Relaxed crystal structures

Li3Ag3Pb2 (R3m), relaxed in r2SCAN:
{"group": "R3m", "cell": {"a": 4.762, "c": 23.3}, "sites": [["Li", "3a", 0, 0, 0], ["Li", "3a", 0, 0, 0.1276], ["Li", "3a", 0, 0, 0.5075], ["Ag", "3a", 0, 0, 0.2543], ["Ag", "3a", 0, 0, 0.6291], ["Ag", "3a", 0, 0, 0.7524], ["Pb", "3a", 0, 0, 0.3806], ["Pb", "3a", 0, 0, 0.8764]]}

BaAgPb (P-6m2), relaxed in r2SCAN:
{"group": "P-6m2", "cell": {"a": 5.137, "c": 4.216}, "sites": [["Ba", "1a", 0, 0, 0], ["Ag", "1d", "1/3", "2/3", 0.5], ["Pb", "1f", "2/3", "1/3", 0.5]]}

AgPb (P-6m2), relaxed in r2SCAN:
{"group": "P-6m2", "cell": {"a": 3.516, "c": 4.556}, "sites": [["Ag", "1a", 0, 0, 0], ["Pb", "1d", "1/3", "2/3", 0.5]]}

SrAgPb (P-6m2), relaxed in r2SCAN:
{"group": "P-6m2", "cell": {"a": 5.02, "c": 3.949}, "sites": [["Sr", "1a", 0, 0, 0], ["Ag", "1d", "1/3", "2/3", 0.5], ["Pb", "1f", "2/3", "1/3", 0.5]]}

BaAgPb3 (I4mm), relaxed in LDA:
{"group": "I4mm", "cell": {"a": 5.139, "c": 11.258}, "sites": [["Ba", "2a", 0, 0, 0], ["Ag", "2a", 0, 0, 0.6461], ["Pb", "2a", 0, 0, 0.404], ["Pb", "4b", 0, 0.5, 0.2491]]}

KAgPb3 (I4mm), relaxed in LDA:
{"group": "I4mm", "cell": {"a": 4.934, "c": 12.25}, "sites": [["K", "2a", 0, 0, 0], ["Ag", "2a", 0, 0, 0.6218], ["Pb", "2a", 0, 0, 0.3977], ["Pb", "4b", 0, 0.5, 0.2409]]}

CsAgPb3 (I4mm), relaxed in r2SCAN:
{"group": "I4mm", "cell": {"a": 5.186, "c": 12.637}, "sites": [["Cs", "2a", 0, 0, 0], ["Ag", "2a", 0, 0, 0.6246], ["Pb", "2a", 0, 0, 0.3893], ["Pb", "4b", 0, 0.5, 0.2404]]}

CsAgPb3 (I-4m2), relaxed in LDA:
{"group": "I-4m2", "cell": {"a": 4.814, "c": 13.808}, "sites": [["Cs", "2a", 0, 0, 0], ["Ag", "2c", 0, 0.5, 0.25], ["Pb", "2d", 0, 0.5, 0.75], ["Pb", "4e", 0, 0, 0.3805]]}

RbAgPb3 (I4mm), relaxed in r2SCAN:
{"group": "I4mm", "cell": {"a": 5.112, "c": 12.59}, "sites": [["Rb", "2a", 0, 0, 0], ["Ag", "2a", 0, 0, 0.6227], ["Pb", "2a", 0, 0, 0.3937], ["Pb", "4b", 0, 0.5, 0.2416]]}
